Relaxed structures: Al0.3125Ga0.6875As0.875P0.125/In0.25Ga0.75As on GaAs(001)

Each layer is strained to the substrate's lattice, and an alloy is one quasirandom cell.

A superlattice of the two layers (Al9As45Ga32In7P3), relaxed in r2SCAN:
96
Lattice="7.9917 0 0 0 7.9917 0 0 0 34.4159" pbc="T T T"
Al 7.958 0.007 0.704
Ga 7.956 3.992 0.722
Ga 4.032 7.986 0.738
Ga 4.021 4.003 0.793
As 1.971 4.004 2.143
As 1.983 7.985 2.1
As 6.012 4.007 2.195
As 6.011 7.982 2.171
Al 1.991 1.983 3.522
Ga 5.997 1.996 3.559
Al 1.945 6.01 3.562
Al 6.04 6 3.6
As 0.004 1.987 4.949
As 3.988 1.983 4.942
P 0.001 6.008 4.949
As 3.988 6.007 4.934
Ga 0.001 4.041 6.299
Ga 3.993 3.998 6.324
Ga 7.951 7.951 6.337
Al 4.038 7.986 6.368
As 1.991 4.002 7.721
As 5.998 4.002 7.715
As 1.99 7.985 7.712
P 6.003 7.982 7.709
Ga 6.005 1.948 9.075
Ga 1.986 1.992 9.113
Ga 1.993 5.999 9.123
Ga 5.999 6.04 9.085
As 4.002 1.976 10.498
As 7.986 1.983 10.518
As 4.003 6.012 10.499
As 7.985 6.006 10.52
Al 0.01 0 11.942
Ga 4.002 4 11.874
Ga 7.988 3.993 11.91
Ga 3.993 7.984 11.941
As 2.02 4.003 13.308
As 5.976 4.007 13.295
As 6.001 7.978 13.342
As 1.996 7.979 13.375
Al 2.024 2.02 14.736
Ga 5.976 2.018 14.696
Al 6.02 5.971 14.744
Al 1.98 5.964 14.78
As 7.975 2.092 16.068
P 7.973 5.891 16.069
As 4.024 2.002 16.166
As 4.026 5.989 16.167
Ga 7.947 4.034 17.534
In 7.95 7.952 17.534
Ga 4.048 0 17.586
Ga 4.038 3.996 17.592
As 1.981 4.004 18.884
As 2.085 7.988 18.968
As 5.921 0.004 19.15
As 6.007 3.998 19.069
In 1.996 2.023 20.536
In 2.01 5.972 20.55
Ga 5.981 5.98 20.526
Ga 5.991 2.016 20.551
As 7.882 5.994 22.038
As 4.082 2.009 22.069
As 7.902 1.999 22.072
As 4.105 5.983 22.055
Ga 4.044 4.007 23.457
Ga 7.938 4.012 23.465
Ga 4.046 7.98 23.459
Ga 7.941 7.976 23.466
As 2.009 4.08 24.792
As 2 7.905 24.812
As 5.991 0.003 24.943
As 5.976 3.995 24.924
In 2.021 2.008 26.343
Ga 5.977 2.013 26.34
Ga 2.021 5.978 26.318
Ga 5.982 5.982 26.332
As 7.985 5.912 27.703
As 7.885 2.087 27.801
As 4.017 5.995 27.786
As 4.108 1.992 27.882
Ga 4.046 4.016 29.246
Ga 7.928 4.023 29.244
Ga 4.062 7.968 29.261
In 7.931 7.969 29.271
As 1.99 4 30.544
As 2.1 0 30.65
As 5.983 4.022 30.769
As 5.897 7.976 30.877
In 2.018 2.032 32.215
Ga 5.961 2.03 32.235
In 2.012 5.964 32.217
Ga 5.967 5.97 32.266
As 7.898 2.004 33.715
As 7.904 5.991 33.734
As 4.077 2.027 33.782
As 4.071 5.967 33.779
